Relaxed structures from a DFT study of an O vacancy near the interface of amorphous Hf0.5Zr0.5O2 on amorphous SiO2

They can include metastable forms and reference structures, such as a clean host or a free molecule. Learned potentials proposed many of the starting structures, and made any amorphous part.

A periodic cell (Hf20O149Si35Zr20, charge +1, net moment 1 μB), relaxed in r2SCAN:
224
Lattice="11 0 0 0 11 0 0 0 24.4819" pbc="T T T"
Hf 7.99 7.453 0.042
O 7.254 3.8 0.166
Si 8.178 2.446 0.251
Zr 3.339 10.765 0.272
O 1.401 3.09 0.477
O 0.963 8.692 0.569
O 7.174 1.317 0.93
Hf 4.357 7.61 0.949
O 9.488 2.837 1.17
O 6.254 8.121 1.205
O 9.158 8.838 1.173
Hf 10.835 10.278 1.249
Zr 0.023 4.462 1.309
O 1.575 0.369 1.354
Zr 7.404 10.167 1.456
O 8.477 6.264 1.75
O 3.996 0.923 1.947
O 9.22 0.259 2.048
O 3.529 9.319 1.951
Zr 2.243 2.164 2.254
O 0.236 6.26 2.381
O 3.323 6.744 2.473
O 4.183 3.343 2.552
Hf 5.716 1.94 2.7
O 1.58 4.106 2.812
O 6.013 10.793 2.913
O 7.432 2.988 3.021
Zr 9.443 7.782 2.983
O 0.137 9.084 2.963
Hf 9.281 1.932 3.238
Hf 7.792 5.008 3.244
O 7.872 9.061 3.233
O 0.32 1.847 3.296
O 9.762 4.179 3.28
Hf 1.627 7.713 3.309
Zr 3.839 5.068 3.608
O 5.863 5.489 3.62
Zr 3.809 10.523 3.589
O 2.556 1.093 4.104
Zr 0.236 5.079 4.422
O 8.351 6.599 4.417
O 8.235 0.58 4.461
O 2.767 8.861 4.506
O 5.292 1.701 4.596
O 2.081 6.057 4.641
O 10.864 7.225 4.597
Zr 6.933 9.893 4.796
O 4.884 10.121 5.2
Hf 1.026 1.805 5.293
O 9.891 2.273 5.416
O 3.888 3.951 5.363
O 7.482 4.342 5.448
O 1.278 3.808 5.614
O 4.332 6.372 5.566
O 6.177 8.085 5.56
Zr 6.373 6.142 5.774
O 8.905 9.196 5.824
O 0.238 0.09 6.075
O 10.052 5.2 6.151
Hf 4.073 8.448 6.153
Zr 9.141 0.304 6.28
Hf 4.474 2.236 6.331
Zr 9.686 7.363 6.274
Hf 2.729 5.21 6.581
O 2.526 1.721 6.732
Zr 8.838 3.583 6.662
O 7.94 6.652 7.102
O 7.98 1.696 7.201
O 2.682 9.7 7.191
O 0.371 7.998 7.26
O 4.98 0.57 7.477
O 3.186 7.014 7.561
O 5.748 3.07 7.732
Zr 0.699 9.989 7.745
O 4.994 8.924 7.935
O 3.321 3.848 8.036
O 1.178 5.477 7.979
O 0.066 2.908 8.118
O 5.699 5.844 8.135
O 9.77 10.709 8.28
Zr 6.502 1.313 8.624
O 8.667 4.21 8.641
Zr 1.941 2.28 8.666
Hf 3.741 10.46 8.843
O 1.722 0.267 8.939
Hf 1.643 7.295 8.88
Hf 7.717 6.146 9.019
Zr 10.791 4.6 9.242
O 9.712 6.484 9.303
Hf 4.782 7.471 9.288
Hf 4.946 4.178 9.376
O 3.752 1.567 9.528
O 3.074 8.597 9.634
O 0.426 8.818 9.639
O 8.311 1.608 9.797
O 6.837 7.766 9.753
O 6.093 10.613 9.805
O 3.653 5.89 10.015
Zr 9.447 0.039 10.257
O 5.998 2.517 10.268
O 1.418 3.543 10.377
O 6.724 4.931 10.35
O 0.99 6.182 10.528
Hf 7.935 3.336 10.772
O 8.916 9.108 10.766
O 9.903 3.81 11.008
Zr 10.384 7.643 10.979
O 10.915 0.939 11.06
Zr 6.874 9.316 11.142
O 3.961 3.743 11.229
O 4.962 8.284 11.27
O 3.773 10.647 11.302
Hf 4.224 1.719 11.506
Hf 2.534 5.117 11.595
O 7.823 0.015 11.984
Hf 0.293 2.649 11.959
O 8.998 6.5 12.023
Si 4.114 9.344 12.182
O 2.378 1.875 12.432
O 7.948 2.576 12.568
O 0.431 7.812 12.646
O 5.634 1.397 12.82
Si 7.229 1.185 12.986
O 7.293 8.126 13.038
O 1.011 4.338 13.073
O 3.391 5.962 13.152
O 2.993 8.749 13.156
O 5.418 9.73 13.184
Si 8.437 6.996 13.43
O 0.291 1.878 13.807
Si 1.825 1.417 13.925
O 1.939 10.852 14.132
Si 0.115 7.581 14.208
Si 6.183 8.643 14.154
O 7.707 5.884 14.34
O 9.629 4.177 14.364
O 5.29 7.364 14.448
O 9.507 7.797 14.357
O 7.601 0.794 14.506
Si 0.225 4.555 14.533
Si 4.277 6.075 14.486
Si 2.344 9.367 14.518
O 5.051 4.655 14.693
O 0.451 6.125 14.786
O 2.771 2.157 14.985
O 1.026 8.614 15.04
Si 8.4 4.749 15.281
O 7.035 9.351 15.318
O 3.46 9.35 15.689
O 7.204 3.784 15.83
Si 7.68 10.812 15.764
O 0.679 3.816 15.887
O 3.474 6.331 15.882
Si 5.59 3.93 16.053
O 4.914 2.483 16.346
O 9.183 10.851 16.38
Si 3.374 2.008 16.481
O 9.14 5.394 16.561
O 6.735 0.288 16.974
O 3.105 0.522 17.024
O 0.282 1.387 16.971
Si 0.861 2.912 17.21
Si 3.388 9.955 17.199
O 5.098 4.849 17.312
Si 4.239 6.237 17.319
O 2.464 2.92 17.464
O 5.357 7.393 17.518
Si 9.998 0.587 17.587
O 4.761 9.878 17.978
Si 8.923 5.662 18.136
O 2.385 9.065 18.1
Si 6.218 10.437 18.235
O 7.648 6.572 18.333
O 9.148 1.726 18.406
O 0.112 3.464 18.536
O 3.158 6.493 18.492
O 7.092 9.101 18.547
O 10.205 6.422 18.73
Si 6.49 7.593 18.662
O 10.361 10.465 18.7
O 8.645 4.264 18.896
Si 9.674 3.061 19.183
Si 2.611 7.87 19.191
O 6.172 0.404 19.497
O 1.221 7.559 19.879
Si 10.701 7.13 20.085
O 5.944 7.24 20.148
Si 9.929 10.105 20.228
O 3.62 8.351 20.379
O 9.876 8.497 20.407
O 8.487 10.715 20.62
Si 7.107 0.529 20.786
O 9.764 2.873 20.803
O 7.321 2.1 21
Si 4.766 7.559 21.214
O 0.015 10.8 21.217
O 10.585 6.064 21.314
Si 8.48 2.875 21.798
O 4.093 6.22 21.833
O 6.29 10.973 22.049
O 7.913 4.344 22.156
O 5.426 8.505 22.374
O 1.101 1.788 22.624
Si 0.519 0.261 22.67
O 1.151 7.421 22.774
O 2.726 4.05 22.87
O 5.313 4.156 22.897
Si 10.806 6.459 22.878
Si 3.99 5.1 23.022
O 1.801 10.21 23.044
Si 6.116 9.785 23.09
O 8.712 2.115 23.227
Si 6.798 4.632 23.303
O 9.533 7.287 23.359
Si 2.144 2.674 23.525
O 6.789 6.188 23.634
Si 1.714 8.626 23.645
O 7.522 9.395 23.819
O 10.502 10.962 23.867
O 3.291 1.632 23.982
O 0 5.267 23.977
O 3.301 8.591 23.984
O 3.992 5.902 24.43
O 5.3 10.359 24.381

A periodic cell (Hf20O149Si35Zr20), relaxed in r2SCAN:
224
Lattice="11 0 0 0 11 0 0 0 24.4819" pbc="T T T"
Hf 7.999 7.471 0.064
O 7.264 3.817 0.16
Si 8.183 2.461 0.258
Zr 3.349 10.777 0.278
O 1.425 3.102 0.473
O 0.969 8.707 0.561
O 7.178 1.335 0.937
Hf 4.361 7.623 0.96
O 9.497 2.854 1.161
O 6.257 8.132 1.212
O 9.169 8.855 1.179
Hf 10.844 10.294 1.249
O 1.582 0.387 1.331
Zr 0.041 4.473 1.317
Zr 7.418 10.189 1.493
O 8.473 6.298 1.769
O 4.003 0.936 1.942
O 3.542 9.333 1.948
O 9.234 0.28 2.033
Zr 2.254 2.17 2.261
O 0.268 6.266 2.36
O 3.328 6.753 2.474
O 4.193 3.352 2.558
Hf 5.723 1.948 2.721
O 1.598 4.112 2.811
O 6.008 10.807 2.921
O 7.434 3.013 3.014
Zr 9.435 7.829 3.012
O 0.154 9.11 2.96
Hf 9.281 1.951 3.243
O 0.328 1.856 3.269
O 9.772 4.205 3.262
Hf 7.797 5.031 3.261
Hf 1.625 7.722 3.312
O 7.897 9.112 3.252
Zr 3.845 5.079 3.617
O 5.865 5.506 3.623
Zr 3.837 10.528 3.602
O 2.559 1.089 4.096
O 8.236 0.617 4.44
Zr 0.249 5.088 4.418
O 8.358 6.62 4.43
O 2.786 8.861 4.5
O 5.275 1.698 4.607
O 2.089 6.063 4.644
O 10.879 7.232 4.576
Zr 6.939 9.907 4.878
O 4.88 10.128 5.235
Hf 1.01 1.801 5.272
O 9.905 2.316 5.38
O 3.882 3.947 5.357
O 7.5 4.362 5.433
O 1.283 3.813 5.611
O 4.33 6.361 5.576
O 6.174 8.075 5.593
Zr 6.37 6.135 5.804
O 8.933 9.174 5.771
O 0.238 0.07 6.007
O 10.084 5.225 6.139
Hf 4.077 8.44 6.163
Zr 9.096 0.332 6.287
Hf 4.439 2.233 6.34
Zr 9.675 7.372 6.256
Hf 2.723 5.197 6.587
O 2.486 1.711 6.723
Zr 8.871 3.612 6.65
O 7.951 6.637 7.118
O 8.033 1.794 7.203
O 2.683 9.667 7.201
O 0.369 7.983 7.251
O 4.892 0.565 7.503
O 3.182 6.997 7.572
O 5.756 3.018 7.706
Zr 0.695 9.986 7.659
O 3.328 3.811 8.015
O 1.183 5.462 7.997
O 4.979 8.899 7.954
O 0.045 2.915 8.118
O 5.705 5.812 8.122
O 9.804 10.715 8.254
Zr 6.537 1.205 8.518
O 8.676 4.204 8.648
Zr 1.914 2.252 8.658
O 1.689 0.242 8.911
Hf 1.621 7.302 8.869
Hf 3.722 10.44 8.878
Hf 7.715 6.121 9.028
Zr 10.788 4.594 9.26
O 9.708 6.467 9.329
Hf 4.767 7.439 9.293
Hf 4.961 4.114 9.359
O 3.675 1.554 9.557
O 0.399 8.818 9.634
O 3.058 8.562 9.656
O 8.313 1.524 9.776
O 6.817 7.731 9.768
O 5.971 10.591 9.827
O 3.671 5.841 10.013
O 5.994 2.442 10.224
Zr 9.489 10.981 10.214
O 6.722 4.875 10.333
O 1.414 3.534 10.384
O 1.001 6.185 10.539
Hf 7.927 3.26 10.716
O 8.898 9.082 10.754
O 9.89 3.776 11.006
Zr 10.385 7.642 10.98
O 10.918 0.92 11.071
Zr 6.848 9.317 11.116
O 3.981 3.711 11.231
O 4.943 8.264 11.287
O 3.717 10.623 11.335
Hf 4.232 1.69 11.497
Hf 2.546 5.086 11.573
Hf 0.285 2.629 11.957
O 9.017 6.49 12.049
O 7.807 10.979 11.983
Si 4.093 9.321 12.197
O 2.384 1.873 12.442
O 7.954 2.546 12.538
O 0.414 7.861 12.658
O 5.636 1.38 12.829
Si 7.232 1.163 12.97
O 7.283 8.116 13.03
O 1 4.329 13.072
O 3.388 5.939 13.146
O 2.989 8.72 13.192
O 5.396 9.72 13.195
Si 8.435 7.001 13.437
O 0.293 1.866 13.816
Si 1.83 1.414 13.926
Si 6.177 8.634 14.144
O 1.954 10.849 14.15
Si 0.1 7.598 14.211
O 9.62 4.17 14.375
O 7.704 5.892 14.357
O 9.492 7.81 14.375
O 7.615 0.788 14.496
Si 0.217 4.558 14.521
Si 4.27 6.068 14.477
O 5.287 7.353 14.45
Si 2.339 9.359 14.54
O 5.046 4.65 14.699
O 0.432 6.132 14.769
O 2.766 2.156 14.997
O 1.016 8.616 15.065
Si 8.396 4.752 15.287
O 7.032 9.342 15.31
O 3.45 9.346 15.719
O 7.201 3.788 15.842
Si 7.67 10.805 15.751
O 0.678 3.833 15.884
O 3.468 6.329 15.878
Si 5.587 3.935 16.061
O 4.907 2.492 16.367
O 9.165 10.847 16.392
Si 3.367 2.014 16.49
O 9.137 5.394 16.571
O 6.707 0.283 16.949
O 3.107 0.53 17.045
O 0.267 1.398 16.962
Si 0.85 2.922 17.201
Si 3.382 9.963 17.221
O 5.098 4.862 17.317
Si 4.242 6.251 17.31
O 2.451 2.925 17.47
O 5.364 7.406 17.499
Si 9.989 0.593 17.584
O 4.751 9.883 18.013
Si 8.918 5.665 18.143
O 2.372 9.083 18.126
Si 6.216 10.445 18.229
O 7.645 6.58 18.34
O 9.138 1.731 18.405
O 0.099 3.471 18.529
O 3.171 6.515 18.49
O 7.095 9.112 18.534
O 10.199 6.425 18.74
Si 6.488 7.606 18.653
O 10.369 10.477 18.697
O 8.635 4.268 18.904
Si 9.665 3.065 19.184
Si 2.612 7.879 19.204
O 6.198 0.424 19.482
O 1.224 7.541 19.881
Si 10.701 7.132 20.094
O 5.934 7.261 20.135
Si 9.944 10.118 20.228
O 3.612 8.364 20.395
O 9.889 8.51 20.404
O 8.502 10.726 20.618
Si 7.119 0.536 20.783
O 9.765 2.874 20.802
O 7.326 2.107 21.002
Si 4.769 7.573 21.221
O 0.033 10.815 21.208
O 10.577 6.073 21.324
Si 8.484 2.882 21.803
O 4.1 6.228 21.828
O 6.296 10.966 22.033
O 7.923 4.355 22.149
O 5.439 8.511 22.374
O 1.113 1.798 22.62
Si 0.535 0.27 22.669
O 1.154 7.433 22.77
O 2.742 4.058 22.863
O 5.329 4.174 22.889
Si 10.808 6.471 22.889
Si 4.001 5.111 23.023
O 1.813 10.216 23.031
Si 6.128 9.793 23.096
O 8.712 2.122 23.229
Si 6.813 4.651 23.302
O 9.539 7.303 23.369
Si 2.161 2.68 23.524
O 6.809 6.207 23.627
Si 1.723 8.637 23.642
O 7.529 9.409 23.828
O 10.511 10.967 23.855
O 3.312 1.636 23.959
O 0.008 5.272 23.973
O 3.309 8.595 23.982
O 4.005 5.913 24.428
O 5.301 10.375 24.368

A periodic cell (Hf20O149Si35Zr20, charge +2), relaxed in HSE06:
224
Lattice="11 0 0 0 11 0 0 0 24.4819" pbc="T T T"
Hf 7.965 7.449 0.016
O 7.236 3.777 0.184
Si 8.175 2.439 0.258
Zr 3.326 10.771 0.276
O 1.364 3.079 0.48
O 0.928 8.713 0.571
O 7.178 1.301 0.925
Hf 4.343 7.617 0.932
O 9.469 2.825 1.205
O 6.24 8.137 1.181
O 9.132 8.84 1.164
Zr 10.995 4.439 1.303
Hf 10.821 10.291 1.259
O 1.57 0.369 1.375
Zr 7.383 10.159 1.41
O 8.47 6.24 1.738
O 3.984 0.933 1.952
O 3.536 9.34 1.962
O 9.181 0.231 2.106
Zr 2.214 2.162 2.249
O 0.187 6.255 2.412
O 3.329 6.749 2.479
O 4.158 3.367 2.561
Hf 5.691 1.951 2.682
O 1.504 4.086 2.794
Zr 9.484 7.717 2.907
O 0.122 9.054 2.948
O 6.04 10.792 2.889
O 7.421 2.968 3.058
O 7.831 8.979 3.19
O 0.291 1.817 3.312
Hf 9.258 1.907 3.268
O 9.745 4.157 3.316
Hf 7.8 4.999 3.264
Hf 1.645 7.725 3.328
Zr 3.867 5.085 3.621
Zr 3.816 10.544 3.584
O 5.875 5.482 3.664
O 2.537 1.094 4.091
Zr 0.23 5.094 4.405
O 8.399 6.61 4.394
O 2.764 8.89 4.507
O 8.195 0.514 4.582
O 5.232 1.676 4.561
O 2.079 6.054 4.623
O 10.863 7.258 4.608
Zr 6.97 9.809 4.692
O 4.94 10.074 5.135
Hf 1.042 1.819 5.293
O 9.885 2.245 5.44
O 3.897 3.962 5.366
O 7.498 4.358 5.474
O 6.197 8.054 5.534
O 1.266 3.817 5.586
O 4.329 6.38 5.565
Zr 6.36 6.133 5.811
O 8.723 9.313 5.969
O 0.254 0.116 6.136
O 10.044 5.225 6.144
Hf 4.077 8.456 6.146
Zr 9.674 7.359 6.25
Zr 9.232 0.311 6.339
Hf 4.489 2.238 6.326
Hf 2.726 5.211 6.576
O 2.548 1.738 6.729
Zr 8.847 3.584 6.666
O 7.955 6.664 7.092
O 7.98 1.637 7.2
O 2.683 9.702 7.191
O 0.314 8.022 7.25
O 5.03 0.569 7.451
O 3.184 7.014 7.547
O 5.757 3.074 7.736
Zr 0.728 9.986 7.817
O 5.003 8.925 7.912
O 3.329 3.858 8.037
O 1.176 5.484 7.965
O 0.111 2.917 8.115
O 5.718 5.856 8.111
O 9.806 10.72 8.307
O 8.696 4.216 8.61
Zr 6.488 1.342 8.661
Zr 1.973 2.295 8.669
Hf 3.772 10.465 8.832
O 1.763 0.287 8.948
Hf 1.653 7.282 8.873
Hf 7.739 6.157 9.014
Zr 10.813 4.594 9.248
O 9.73 6.467 9.319
Hf 4.79 7.478 9.28
Hf 4.955 4.191 9.378
O 3.804 1.573 9.509
O 3.09 8.603 9.61
O 0.455 8.803 9.63
O 6.846 7.77 9.741
O 8.307 1.63 9.788
O 6.139 10.616 9.778
O 3.673 5.897 10.009
Zr 9.423 0.065 10.288
O 6.009 2.542 10.282
O 6.746 4.939 10.325
O 1.428 3.538 10.369
O 1.004 6.176 10.515
Hf 7.949 3.346 10.787
O 8.935 9.117 10.752
O 9.92 3.799 10.989
Zr 10.392 7.641 10.977
O 10.894 0.935 11.073
Zr 6.893 9.307 11.131
O 3.962 3.748 11.214
O 4.978 8.306 11.246
O 3.808 10.656 11.283
Hf 4.234 1.727 11.51
Hf 2.544 5.124 11.605
O 7.828 0.017 11.956
Hf 0.312 2.646 11.966
O 9.009 6.506 11.999
Si 4.139 9.358 12.175
O 2.387 1.877 12.436
O 7.965 2.564 12.562
O 0.443 7.787 12.626
O 5.651 1.398 12.808
Si 7.242 1.177 12.98
O 7.309 8.119 13.008
O 1.013 4.338 13.071
O 3.409 5.961 13.15
O 3.02 8.775 13.152
O 5.455 9.728 13.156
Si 8.452 6.991 13.411
O 0.304 1.884 13.806
Si 1.834 1.419 13.934
Si 6.208 8.637 14.134
O 1.937 10.854 14.116
Si 0.129 7.573 14.191
O 7.721 5.881 14.312
O 9.523 7.792 14.326
O 9.635 4.186 14.378
O 5.306 7.369 14.424
O 7.629 0.77 14.483
Si 0.231 4.554 14.542
Si 4.296 6.08 14.485
Si 2.354 9.377 14.515
O 5.06 4.661 14.693
O 0.463 6.123 14.777
O 2.779 2.148 14.994
O 1.035 8.614 15.01
Si 8.401 4.764 15.284
O 7.072 9.335 15.287
O 3.447 9.37 15.7
O 7.206 3.8 15.826
Si 7.693 10.798 15.751
O 0.682 3.816 15.892
O 3.499 6.348 15.877
Si 5.593 3.938 16.057
O 4.912 2.496 16.349
O 9.18 10.853 16.392
Si 3.377 2.014 16.495
O 9.12 5.433 16.559
O 6.708 0.26 16.927
O 3.112 0.532 17.044
O 0.277 1.391 16.977
Si 0.859 2.912 17.218
Si 3.38 9.965 17.214
O 5.1 4.855 17.31
Si 4.251 6.245 17.319
O 2.46 2.923 17.469
O 5.373 7.389 17.529
Si 9.997 0.592 17.595
O 4.751 9.877 17.994
Si 8.921 5.672 18.14
O 2.38 9.073 18.114
Si 6.212 10.44 18.214
O 9.145 1.728 18.407
O 7.661 6.589 18.375
O 0.108 3.461 18.543
O 3.163 6.505 18.48
O 7.084 9.112 18.548
O 10.21 6.41 18.741
Si 6.494 7.604 18.677
O 10.361 10.477 18.712
O 8.641 4.264 18.874
Si 9.664 3.065 19.178
Si 2.61 7.869 19.191
O 6.205 0.443 19.447
O 1.226 7.543 19.88
Si 10.707 7.125 20.089
O 5.946 7.261 20.163
Si 9.923 10.101 20.231
O 3.61 8.336 20.391
O 9.889 8.496 20.406
O 8.479 10.7 20.624
Si 7.096 0.507 20.766
O 9.73 2.88 20.799
O 7.298 2.064 21.058
Si 4.754 7.539 21.216
O 10.991 10.796 21.239
O 10.59 6.068 21.327
Si 8.463 2.866 21.806
O 4.093 6.187 21.818
O 6.235 10.898 21.976
O 7.877 4.325 22.169
O 5.39 8.452 22.419
O 1.089 1.793 22.623
Si 0.502 0.272 22.678
O 1.136 7.432 22.795
O 2.705 4.05 22.89
O 5.285 4.136 22.935
Si 10.801 6.461 22.886
Si 3.972 5.095 23.023
Si 6.08 9.764 23.069
O 1.782 10.226 23.061
O 8.734 2.133 23.245
Si 6.772 4.605 23.32
O 9.518 7.276 23.363
Si 2.122 2.674 23.53
O 6.772 6.156 23.664
Si 1.685 8.646 23.652
O 7.492 9.398 23.805
O 10.498 10.989 23.892
O 3.258 1.636 24.015
O 10.991 5.282 24.005
O 3.266 8.619 24.012
O 3.969 5.922 24.417
O 5.277 10.373 24.354

A periodic cell (Hf20O149Si35Zr20, charge +1, net moment 1 μB), relaxed in HSE06:
224
Lattice="11 0 0 0 11 0 0 0 24.4819" pbc="T T T"
Hf 7.98 7.459 0.046
O 7.242 3.788 0.167
Si 8.171 2.444 0.258
Zr 3.338 10.775 0.283
O 1.396 3.085 0.481
O 0.957 8.71 0.567
O 7.177 1.315 0.947
Hf 4.351 7.619 0.952
O 9.478 2.843 1.176
O 6.246 8.132 1.202
O 9.145 8.845 1.177
Hf 10.835 10.285 1.248
Zr 0.022 4.455 1.306
O 1.576 0.375 1.361
Zr 7.407 10.171 1.47
O 8.464 6.282 1.77
O 9.214 0.256 2.049
O 3.985 0.936 1.958
O 3.545 9.339 1.952
Zr 2.224 2.16 2.266
O 0.232 6.246 2.384
O 3.327 6.743 2.48
O 4.166 3.359 2.58
Hf 5.7 1.948 2.714
O 1.533 4.085 2.799
O 6.013 10.798 2.916
O 7.419 2.997 3.036
Zr 9.438 7.786 2.971
O 0.129 9.067 2.95
Hf 9.267 1.931 3.239
O 7.871 9.065 3.231
O 0.304 1.831 3.3
O 9.753 4.18 3.282
Hf 7.796 5.015 3.269
Hf 1.62 7.704 3.316
Zr 3.862 5.084 3.631
Zr 3.811 10.529 3.59
O 5.867 5.5 3.653
O 2.538 1.081 4.098
Zr 0.239 5.075 4.402
O 8.357 6.622 4.419
O 8.224 0.575 4.466
O 2.769 8.865 4.494
O 5.258 1.691 4.599
O 2.083 6.044 4.634
O 10.866 7.22 4.58
Zr 6.933 9.882 4.794
O 4.885 10.107 5.188
Hf 1.012 1.798 5.291
O 9.877 2.27 5.416
O 3.884 3.957 5.371
O 7.489 4.369 5.461
O 1.268 3.803 5.594
O 4.331 6.373 5.569
O 6.173 8.086 5.58
Zr 6.37 6.155 5.795
O 8.896 9.205 5.818
O 0.208 0.098 6.089
O 10.051 5.202 6.116
Zr 9.669 7.367 6.234
Hf 4.06 8.449 6.151
Zr 9.12 0.313 6.278
Hf 4.457 2.237 6.341
Hf 2.717 5.203 6.58
O 2.51 1.724 6.733
Zr 8.851 3.599 6.652
O 7.956 6.657 7.099
O 7.979 1.713 7.192
O 0.326 8.001 7.248
O 2.631 9.665 7.201
O 4.956 0.576 7.504
O 3.183 7.003 7.558
O 5.739 3.06 7.729
Zr 0.646 9.986 7.748
O 4.96 8.938 7.939
O 3.314 3.837 8.034
O 1.168 5.481 7.974
O 0.079 2.928 8.127
O 5.711 5.849 8.119
O 9.74 10.708 8.283
Zr 6.512 1.304 8.609
O 8.69 4.221 8.617
Zr 1.934 2.282 8.662
Hf 3.684 10.452 8.828
O 1.686 0.27 8.907
Hf 1.627 7.306 8.852
Hf 7.726 6.143 9.011
Zr 10.799 4.603 9.255
O 9.715 6.466 9.342
Hf 4.779 7.473 9.284
Hf 4.952 4.174 9.367
O 3.704 1.549 9.543
O 3.066 8.582 9.64
O 0.417 8.813 9.623
O 6.836 7.752 9.749
O 8.309 1.618 9.78
O 6.22 10.603 9.781
O 3.687 5.877 10.018
O 5.987 2.5 10.246
Zr 9.418 0.044 10.259
O 6.734 4.913 10.325
O 1.415 3.546 10.377
O 1.008 6.192 10.515
Hf 7.937 3.322 10.766
O 8.931 9.106 10.764
O 9.902 3.797 10.997
Zr 10.393 7.644 10.98
O 10.88 0.938 11.057
Zr 6.896 9.303 11.128
O 3.961 3.735 11.219
O 4.979 8.29 11.257
O 3.814 10.64 11.279
Hf 4.226 1.718 11.502
Hf 2.545 5.119 11.586
O 7.841 0.006 11.979
Hf 0.297 2.641 11.955
O 9.023 6.508 12.032
Si 4.139 9.345 12.174
O 2.379 1.86 12.436
O 7.95 2.563 12.557
O 0.437 7.81 12.64
O 5.647 1.384 12.804
Si 7.238 1.172 12.977
O 7.312 8.12 13.032
O 1.007 4.33 13.07
O 3.404 5.954 13.15
O 3.013 8.773 13.153
O 5.443 9.723 13.169
Si 8.457 6.999 13.434
O 0.293 1.884 13.805
Si 1.82 1.412 13.928
Si 6.202 8.639 14.142
O 1.909 10.846 14.128
Si 0.127 7.575 14.199
O 7.726 5.889 14.34
O 9.631 4.175 14.386
O 5.302 7.366 14.433
O 9.524 7.801 14.357
O 7.612 0.786 14.496
Si 0.228 4.547 14.533
Si 4.291 6.078 14.48
Si 2.348 9.373 14.515
O 5.061 4.66 14.694
O 0.452 6.117 14.773
O 2.77 2.132 14.993
O 1.045 8.597 15.031
Si 8.405 4.759 15.293
O 7.054 9.347 15.301
O 3.449 9.376 15.694
O 7.206 3.799 15.835
Si 7.689 10.807 15.755
O 0.685 3.819 15.89
O 3.498 6.341 15.878
Si 5.593 3.934 16.054
O 4.911 2.49 16.34
O 9.184 10.858 16.384
Si 3.376 2.009 16.488
O 9.131 5.415 16.573
O 6.729 0.27 16.955
O 0.282 1.393 16.97
O 3.119 0.532 17.055
Si 0.863 2.914 17.212
Si 3.388 9.962 17.209
O 5.096 4.845 17.312
Si 4.254 6.239 17.317
O 2.464 2.923 17.464
O 5.383 7.377 17.524
Si 10.002 0.593 17.587
O 4.766 9.865 17.975
O 2.39 9.072 18.112
Si 8.932 5.665 18.151
Si 6.222 10.429 18.223
O 9.156 1.729 18.406
O 7.665 6.576 18.379
O 0.119 3.457 18.543
O 3.171 6.505 18.482
O 7.093 9.099 18.547
O 10.217 6.415 18.746
Si 6.5 7.592 18.677
O 10.373 10.477 18.701
O 8.656 4.261 18.892
Si 9.679 3.059 19.187
Si 2.621 7.87 19.192
O 6.191 0.408 19.475
O 1.237 7.542 19.878
Si 10.716 7.13 20.094
O 5.947 7.253 20.159
Si 9.944 10.111 20.226
O 3.623 8.346 20.385
O 9.905 8.506 20.402
O 8.497 10.708 20.61
Si 7.113 0.511 20.773
O 9.751 2.87 20.806
O 7.318 2.076 21.016
Si 4.766 7.555 21.222
O 0.019 10.809 21.221
O 10.591 6.078 21.33
Si 8.471 2.863 21.803
O 4.095 6.211 21.828
O 6.285 10.93 22.014
O 7.898 4.328 22.157
O 5.419 8.484 22.396
O 1.11 1.794 22.623
Si 0.529 0.27 22.671
O 1.144 7.439 22.785
O 2.729 4.051 22.886
O 5.308 4.157 22.906
Si 10.806 6.47 22.893
Si 3.989 5.104 23.026
O 1.806 10.22 23.047
Si 6.104 9.779 23.09
O 8.709 2.116 23.237
Si 6.793 4.622 23.308
O 9.528 7.286 23.373
Si 2.147 2.674 23.533
O 6.8 6.173 23.648
Si 1.71 8.643 23.648
O 7.504 9.404 23.837
O 10.516 10.972 23.868
O 3.286 1.63 23.993
O 0.007 5.282 23.993
O 3.291 8.608 24.001
O 3.994 5.918 24.424
O 5.278 10.378 24.355
